Relaxed structures from a DFT study of interstitial Cu at the 90° Shockley partial in Si (Fd-3m)

They can include metastable forms and reference structures, such as a clean host or a free molecule. Learned potentials proposed many of the starting structures, and made any amorphous part.

The defect in the dipole's cell (CuSi576, net moment 1 μB), relaxed in r2SCAN:
577
Lattice="18.8602 -18.9094 0.0129 21.0645 18.9094 -0.0214 0 0 15.3992" pbc="T T T"
Si 19.642 -16.15 0.019
Si 21.83 -15.349 0.019
Si 15.074 -12.992 0.014
Si 21.738 -12.992 0.013
Si 17.294 -12.202 0.016
Si 23.923 -12.163 0.012
Si 10.558 -9.846 0.016
Si 17.26 -9.838 0.012
Si 23.895 -9.822 0.008
Si 19.484 -9.055 0.011
Si 19.513 -6.696 0.011
Si 26.119 -6.701 0
Si 8.262 -5.88 0.01
Si 15.072 -5.893 0.005
Si 21.739 -5.907 0.008
Si 28.332 -5.937 0.021
Si 21.842 -3.551 0.009
Si 28.359 -3.592 0.03
Si 15.17 -3.529 0.004
Si 3.681 -2.757 0.02
Si 17.441 -2.757 0.004
Si 24.073 -2.757 0.001
Si 17.742 -0.409 0.013
Si 1.084 0.396 0.031
Si 19.978 0.397 -0.006
Si 20.264 2.745 0.006
Si 34.017 2.713 0.02
Si 7.342 2.791 0.001
Si 13.748 2.893 0.016
Si 22.511 3.543 0.006
Si 29.274 3.521 0.047
Si 15.958 3.602 0.007
Si 36.228 3.553 0.004
Si 16.019 5.938 0.009
Si 22.622 5.901 0.004
Si 29.385 5.904 0.018
Si 18.23 6.707 0.003
Si 24.864 6.681 0.007
Si 31.637 6.669 -0.001
Si 24.896 9.048 0.003
Si 11.642 9.062 -0.01
Si 18.251 9.054 0.005
Si 13.849 9.823 0.024
Si 20.458 9.847 -0.001
Si 27.13 9.833 0.013
Si 20.424 12.203 -0.003
Si 27.106 12.208 0.001
Si 16.022 12.932 -0.009
Si 22.632 12.994 -0.005
Si 22.538 15.353 -0.007
Si 18.106 16.132 -0.01
Si 30.58 -2.888 0.142
Si 3.35 -0.398 0.081
Si 7.632 0.428 0.072
Cu 30.12 1.33 0.084
Si 13.825 12.156 0.055
Si 13.353 0.611 0.263
Si 31.167 -0.688 0.717
Si 11.139 0.617 1.254
Si 33.367 -0.609 1.683
Si 11.722 -3.422 1.806
Si 10.581 2.868 1.759
Si 16.325 -16.146 1.943
Si 18.526 -15.345 1.944
Si 18.423 -12.989 1.939
Si 25.025 -12.96 1.923
Si 13.909 -12.241 1.939
Si 20.63 -12.2 1.937
Si 13.898 -9.852 1.93
Si 20.594 -9.845 1.933
Si 27.185 -9.82 1.906
Si 16.135 -9.058 1.939
Si 29.403 -9.096 1.926
Si 9.433 -9.035 1.944
Si 22.801 -9.046 1.934
Si 29.395 -6.776 1.933
Si 16.167 -6.684 1.941
Si 22.825 -6.698 1.932
Si 9.438 -6.632 1.931
Si 18.411 -5.907 1.937
Si 25.039 -5.916 1.925
Si 11.689 -5.821 1.869
Si 25.122 -3.566 1.927
Si 4.836 -3.533 1.949
Si 18.515 -3.545 1.94
Si 33.749 -2.906 1.93
Si 20.763 -2.753 1.929
Si 14.058 -2.701 1.908
Si 21.046 -0.403 1.912
Si 27.599 -0.443 1.892
Si 23.311 0.386 1.863
Si 37.714 0.404 1.919
Si 23.613 2.733 1.921
Si 4.077 2.76 1.934
Si 16.972 2.753 1.937
Si 32.759 3.418 1.942
Si 19.198 3.544 1.933
Si 25.898 3.496 1.921
Si 6.228 3.608 1.905
Si 12.716 3.729 1.921
Si 32.736 5.826 1.926
Si 19.302 5.899 1.929
Si 25.99 5.871 1.92
Si 12.737 6.036 1.93
Si 14.953 6.737 1.934
Si 21.526 6.696 1.928
Si 8.343 6.767 1.862
Si 28.269 9.038 1.938
Si 14.955 9.065 1.945
Si 21.559 9.056 1.927
Si 17.155 9.843 1.93
Si 23.783 9.847 1.926
Si 17.119 12.186 1.929
Si 23.758 12.211 1.924
Si 19.31 12.986 1.923
Si 25.981 13.01 1.926
Si 19.212 15.337 1.916
Si 21.398 16.142 1.916
Si 21.085 18.501 1.928
Si 31.59 -6.015 2.019
Si 27.337 -2.796 1.96
Si 7.059 -2.705 1.956
Si 14.534 -0.374 2.009
Si 4.481 0.414 2.001
Si 16.752 0.399 1.961
Si 28.248 6.641 1.967
Si 31.57 -3.689 2.086
Si 6.794 -0.339 2.107
Si 30.419 2.69 2.06
Si 29.8 0.305 2.354
Si 11.238 -0.341 3.462
Si 34.261 0.343 3.697
Si 9.471 3.683 3.694
Si 26.087 -9.071 3.839
Si 12.777 -9.028 3.847
Si 26.086 -6.743 3.85
Si 12.793 -6.629 3.825
Si 24.063 -2.764 3.848
Si 10.662 -2.647 3.754
Si 24.285 -0.413 3.823
Si 36.571 -0.418 3.789
Si 1.105 0.404 3.848
Si 26.498 0.364 3.78
Si 33.995 2.709 3.839
Si 13.69 2.782 3.827
Si 22.521 3.539 3.846
Si 36.217 3.536 3.84
Si 22.633 5.902 3.847
Si 9.451 6.008 3.764
Si 24.878 6.686 3.844
Si 24.913 9.061 3.845
Si 20.415 12.193 3.848
Si 27.149 12.256 3.847
Si 22.622 12.985 3.846
Si 22.52 15.341 3.841
Si 18.108 16.144 3.839
Si 19.648 -16.147 3.87
Si 21.834 -15.343 3.87
Si 15.068 -13.008 3.86
Si 21.734 -12.993 3.862
Si 17.291 -12.213 3.862
Si 23.927 -12.195 3.857
Si 10.549 -9.865 3.864
Si 23.887 -9.853 3.855
Si 17.261 -9.849 3.859
Si 19.486 -9.062 3.858
Si 19.516 -6.704 3.856
Si 28.301 -6.041 3.854
Si 15.053 -5.87 3.864
Si 21.739 -5.908 3.855
Si 8.325 -5.8 3.864
Si 28.32 -3.734 3.864
Si 21.839 -3.555 3.851
Si 34.817 -3.616 3.884
Si 15.127 -3.494 3.869
Si 8.313 -3.386 3.854
Si 3.656 -2.766 3.864
Si 17.419 -2.745 3.866
Si 3.337 -0.406 3.871
Si 17.725 -0.398 3.922
Si 13.435 0.425 3.9
Si 19.995 0.393 3.871
Si 20.274 2.745 3.855
Si 26.968 2.689 3.874
Si 7.297 2.893 3.856
Si 15.907 3.551 3.857
Si 29.362 5.82 3.911
Si 15.997 5.903 3.858
Si 31.61 6.641 3.857
Si 18.213 6.685 3.852
Si 11.644 6.772 3.851
Si 18.24 9.035 3.851
Si 11.637 9.092 3.858
Si 13.856 9.814 3.876
Si 20.448 9.836 3.851
Si 27.151 9.864 3.855
Si 13.839 12.137 3.909
Si 16.019 12.952 3.863
Si 30.455 -2.872 4.022
Si 29.296 3.417 3.99
Si 7.706 0.603 4.123
Si 29.895 -0.631 4.576
Si 9.911 0.608 5.123
Si 27.674 -0.615 5.533
Si 10.448 2.852 5.627
Si 11.712 -3.433 5.739
Si 33.415 -0.435 5.723
Si 37.699 0.395 5.709
Si 8.357 6.747 5.714
Si 21.104 18.508 5.745
Si 16.302 -16.155 5.79
Si 18.51 -15.357 5.794
Si 18.414 -12.998 5.791
Si 25.024 -12.945 5.796
Si 13.94 -12.206 5.784
Si 20.623 -12.209 5.789
Si 20.585 -9.854 5.786
Si 13.914 -9.83 5.771
Si 27.192 -9.829 5.759
Si 22.793 -9.062 5.78
Si 29.398 -9.066 5.794
Si 9.431 -9.044 5.79
Si 16.148 -9.049 5.782
Si 16.178 -6.683 5.778
Si 22.81 -6.716 5.781
Si 29.392 -6.744 5.802
Si 9.436 -6.643 5.786
Si 31.597 -6.004 5.842
Si 18.421 -5.909 5.781
Si 25.021 -5.945 5.776
Si 11.682 -5.83 5.763
Si 4.82 -3.55 5.78
Si 18.527 -3.551 5.779
Si 25.077 -3.61 5.778
Si 27.287 -2.899 5.77
Si 20.774 -2.755 5.778
Si 33.7 -2.798 5.785
Si 7.029 -2.708 5.771
Si 14.019 -2.695 5.818
Si 21.06 -0.407 5.789
Si 4.32 0.408 5.822
Si 16.592 0.405 5.845
Si 23.295 0.401 5.769
Si 16.958 2.747 5.784
Si 23.599 2.749 5.779
Si 4.081 2.772 5.783
Si 19.193 3.536 5.777
Si 25.869 3.529 5.781
Si 32.855 3.51 5.789
Si 6.238 3.63 5.8
Si 12.662 3.583 5.754
Si 12.705 5.928 5.761
Si 19.3 5.895 5.776
Si 25.975 5.894 5.777
Si 32.784 5.884 5.777
Si 14.919 6.692 5.783
Si 21.527 6.687 5.773
Si 28.23 6.664 5.806
Si 14.938 9.032 5.797
Si 21.558 9.047 5.773
Si 28.262 9.051 5.784
Si 17.146 9.813 5.776
Si 23.783 9.834 5.772
Si 17.122 12.155 5.773
Si 23.753 12.199 5.768
Si 19.306 12.985 5.771
Si 25.973 12.995 5.77
Si 19.216 15.343 5.766
Si 21.404 16.145 5.767
Si 31.574 -3.681 5.893
Si 6.529 -0.373 5.883
Si 14.27 -0.335 5.946
Si 30.633 2.674 5.888
Si 31.235 0.371 6.188
Si 9.817 -0.372 7.309
Si 26.754 0.335 7.541
Si 10.411 -2.68 7.596
Si 24.438 -0.413 7.639
Si 34.516 0.37 7.611
Si 9.467 3.675 7.587
Si 9.443 5.998 7.641
Si 19.643 -16.15 7.719
Si 21.831 -15.348 7.719
Si 15.071 -12.996 7.715
Si 21.739 -12.992 7.713
Si 17.292 -12.203 7.717
Si 23.924 -12.162 7.712
Si 10.55 -9.862 7.716
Si 17.26 -9.838 7.712
Si 23.897 -9.821 7.708
Si 12.785 -9.051 7.698
Si 19.485 -9.054 7.711
Si 26.104 -9.039 7.685
Si 12.814 -6.666 7.675
Si 19.514 -6.694 7.711
Si 26.122 -6.7 7.7
Si 8.261 -5.881 7.709
Si 15.069 -5.896 7.705
Si 21.741 -5.905 7.708
Si 28.334 -5.933 7.722
Si 28.376 -3.588 7.73
Si 34.808 -3.637 7.684
Si 8.187 -3.508 7.698
Si 15.168 -3.531 7.704
Si 21.844 -3.547 7.708
Si 3.681 -2.757 7.719
Si 17.44 -2.758 7.704
Si 24.076 -2.755 7.7
Si 17.741 -0.409 7.712
Si 36.725 -0.413 7.666
Si 1.084 0.396 7.73
Si 19.978 0.395 7.695
Si 20.263 2.744 7.705
Si 27.019 2.693 7.666
Si 34.013 2.705 7.717
Si 7.342 2.791 7.701
Si 13.748 2.893 7.716
Si 29.324 3.435 7.741
Si 22.511 3.542 7.704
Si 36.223 3.549 7.705
Si 15.958 3.602 7.706
Si 29.363 5.832 7.718
Si 16.019 5.938 7.708
Si 22.622 5.901 7.703
Si 31.609 6.647 7.7
Si 11.648 6.739 7.682
Si 18.231 6.707 7.702
Si 24.865 6.679 7.705
Si 24.896 9.046 7.702
Si 11.643 9.061 7.69
Si 18.251 9.053 7.704
Si 13.849 9.821 7.722
Si 20.458 9.847 7.698
Si 27.131 9.83 7.711
Si 20.424 12.203 7.696
Si 27.106 12.206 7.699
Si 16.02 12.937 7.688
Si 22.632 12.994 7.694
Si 22.538 15.353 7.692
Si 18.104 16.132 7.689
Si 3.35 -0.398 7.781
Si 7.632 0.428 7.771
Si 13.826 12.153 7.753
Si 30.591 -2.857 7.852
Si 13.353 0.611 7.962
Si 31.136 -0.616 8.363
Si 11.139 0.616 8.954
Si 33.337 -0.611 9.37
Si 11.722 -3.423 9.505
Si 10.581 2.867 9.459
Si 16.325 -16.147 9.641
Si 18.526 -15.345 9.644
Si 18.424 -12.989 9.638
Si 25.025 -12.96 9.622
Si 13.897 -12.253 9.637
Si 20.631 -12.199 9.636
Si 13.893 -9.861 9.63
Si 20.595 -9.843 9.633
Si 27.185 -9.821 9.606
Si 16.131 -9.063 9.639
Si 29.403 -9.097 9.625
Si 9.432 -9.038 9.642
Si 22.803 -9.044 9.634
Si 29.396 -6.778 9.632
Si 16.165 -6.687 9.641
Si 22.828 -6.694 9.632
Si 9.437 -6.634 9.63
Si 18.41 -5.909 9.637
Si 25.043 -5.911 9.625
Si 11.688 -5.822 9.569
Si 25.129 -3.559 9.627
Si 4.835 -3.534 9.648
Si 18.515 -3.546 9.64
Si 33.746 -2.901 9.628
Si 20.764 -2.754 9.63
Si 14.058 -2.701 9.608
Si 21.044 -0.403 9.614
Si 27.592 -0.429 9.58
Si 23.312 0.389 9.566
Si 37.713 0.403 9.614
Si 23.618 2.738 9.618
Si 4.077 2.76 9.634
Si 16.972 2.753 9.636
Si 32.729 3.387 9.632
Si 19.198 3.543 9.633
Si 25.907 3.494 9.612
Si 6.229 3.607 9.605
Si 12.716 3.729 9.621
Si 32.722 5.803 9.62
Si 19.302 5.898 9.629
Si 25.99 5.87 9.62
Si 12.737 6.036 9.63
Si 14.953 6.736 9.633
Si 21.526 6.695 9.628
Si 8.343 6.766 9.561
Si 28.269 9.033 9.635
Si 14.955 9.064 9.644
Si 21.559 9.055 9.626
Si 17.155 9.843 9.628
Si 23.783 9.846 9.625
Si 17.119 12.186 9.625
Si 23.757 12.211 9.623
Si 19.31 12.986 9.622
Si 25.981 13.009 9.625
Si 19.213 15.336 9.613
Si 21.398 16.142 9.615
Si 21.084 18.5 9.626
Si 31.591 -6.02 9.716
Si 27.346 -2.787 9.656
Si 7.059 -2.705 9.656
Si 14.534 -0.374 9.709
Si 4.481 0.414 9.701
Si 16.752 0.399 9.661
Si 30.378 2.648 9.725
Si 28.249 6.636 9.654
Si 31.574 -3.697 9.777
Si 6.794 -0.339 9.807
Si 29.789 0.343 9.995
Si 11.238 -0.341 11.162
Si 34.261 0.337 11.378
Si 9.471 3.683 11.394
Si 26.086 -9.071 11.538
Si 12.777 -9.028 11.546
Si 26.085 -6.744 11.549
Si 12.794 -6.629 11.524
Si 24.065 -2.762 11.547
Si 10.662 -2.647 11.453
Si 24.288 -0.41 11.526
Si 36.573 -0.42 11.485
Si 1.104 0.404 11.547
Si 26.502 0.369 11.478
Si 33.989 2.703 11.527
Si 13.69 2.782 11.527
Si 22.524 3.539 11.545
Si 36.213 3.532 11.535
Si 22.633 5.902 11.548
Si 9.451 6.007 11.463
Si 24.879 6.686 11.543
Si 18.24 9.035 11.55
Si 24.913 9.061 11.545
Si 20.415 12.192 11.547
Si 27.149 12.256 11.545
Si 22.622 12.984 11.546
Si 22.52 15.341 11.54
Si 18.11 16.142 11.537
Si 19.648 -16.147 11.569
Si 21.834 -15.343 11.57
Si 15.066 -13.011 11.556
Si 21.734 -12.993 11.562
Si 17.289 -12.214 11.56
Si 23.926 -12.195 11.557
Si 10.55 -9.866 11.562
Si 23.887 -9.853 11.555
Si 17.261 -9.85 11.558
Si 19.485 -9.063 11.557
Si 19.516 -6.704 11.556
Si 28.3 -6.042 11.552
Si 15.054 -5.87 11.563
Si 21.739 -5.908 11.555
Si 8.325 -5.8 11.563
Si 28.319 -3.735 11.562
Si 21.84 -3.554 11.552
Si 34.821 -3.62 11.574
Si 15.128 -3.494 11.569
Si 8.313 -3.386 11.553
Si 3.656 -2.767 11.564
Si 17.419 -2.745 11.566
Si 3.336 -0.406 11.571
Si 17.727 -0.397 11.622
Si 13.435 0.425 11.6
Si 19.998 0.394 11.574
Si 20.276 2.745 11.555
Si 26.967 2.696 11.576
Si 7.297 2.893 11.556
Si 15.907 3.552 11.557
Si 29.359 5.834 11.607
Si 15.997 5.904 11.558
Si 31.61 6.64 11.552
Si 18.213 6.685 11.552
Si 11.644 6.772 11.551
Si 11.638 9.091 11.557
Si 13.857 9.812 11.576
Si 20.448 9.836 11.551
Si 27.151 9.865 11.551
Si 13.841 12.134 11.606
Si 16.02 12.948 11.56
Si 30.46 -2.885 11.706
Si 29.29 3.437 11.655
Si 7.706 0.603 11.823
Si 29.882 -0.638 12.179
Si 9.91 0.608 12.823
Si 27.693 -0.605 13.225
Si 10.448 2.852 13.327
Si 11.713 -3.432 13.438
Si 33.47 -0.453 13.426
Si 37.699 0.395 13.406
Si 8.357 6.747 13.413
Si 21.104 18.508 13.444
Si 16.301 -16.155 13.486
Si 18.509 -15.357 13.492
Si 18.413 -12.998 13.489
Si 25.023 -12.945 13.495
Si 13.944 -12.204 13.482
Si 20.622 -12.209 13.488
Si 20.585 -9.854 13.485
Si 13.915 -9.828 13.469
Si 27.192 -9.829 13.458
Si 22.793 -9.061 13.479
Si 29.398 -9.066 13.493
Si 9.433 -9.04 13.488
Si 16.149 -9.048 13.481
Si 16.179 -6.682 13.478
Si 22.811 -6.715 13.481
Si 29.392 -6.744 13.499
Si 9.437 -6.64 13.484
Si 31.6 -6.007 13.539
Si 18.421 -5.908 13.48
Si 25.021 -5.943 13.474
Si 11.683 -5.828 13.462
Si 4.82 -3.551 13.48
Si 18.528 -3.551 13.479
Si 25.079 -3.607 13.478
Si 27.288 -2.891 13.465
Si 20.775 -2.755 13.479
Si 33.712 -2.816 13.484
Si 7.029 -2.708 13.47
Si 14.02 -2.695 13.518
Si 21.066 -0.407 13.493
Si 4.32 0.407 13.522
Si 16.593 0.406 13.545
Si 23.302 0.398 13.476
Si 16.96 2.747 13.484
Si 23.597 2.746 13.48
Si 30.633 2.706 13.529
Si 4.081 2.772 13.482
Si 19.194 3.537 13.476
Si 25.863 3.534 13.477
Si 32.867 3.512 13.487
Si 6.238 3.63 13.5
Si 12.662 3.583 13.454
Si 12.705 5.928 13.461
Si 19.3 5.896 13.476
Si 25.976 5.898 13.48
Si 32.789 5.887 13.471
Si 14.919 6.693 13.484
Si 21.527 6.687 13.473
Si 28.227 6.68 13.497
Si 14.938 9.033 13.498
Si 21.558 9.047 13.473
Si 28.261 9.062 13.484
Si 17.147 9.812 13.476
Si 23.783 9.835 13.472
Si 17.122 12.154 13.472
Si 23.753 12.199 13.468
Si 19.307 12.985 13.471
Si 25.974 12.995 13.469
Si 19.217 15.342 13.466
Si 21.404 16.145 13.466
Si 31.577 -3.683 13.581
Si 6.529 -0.373 13.583
Si 14.271 -0.334 13.646
Si 31.276 0.337 13.745
Si 9.817 -0.372 15.009
Si 26.781 0.339 15.243
Si 10.411 -2.679 15.296
Si 24.45 -0.421 15.344
Si 34.526 0.38 15.321
Si 9.467 3.676 15.287
Si 9.443 5.998 15.34
Si 12.792 -9.041 15.397
Si 26.103 -9.041 15.384
Si 12.818 -6.659 15.374
Si 34.813 -3.644 15.388
Si 8.188 -3.507 15.398
Si 36.733 -0.412 15.367
Si 27.002 2.706 15.371
Si 11.648 6.739 15.381
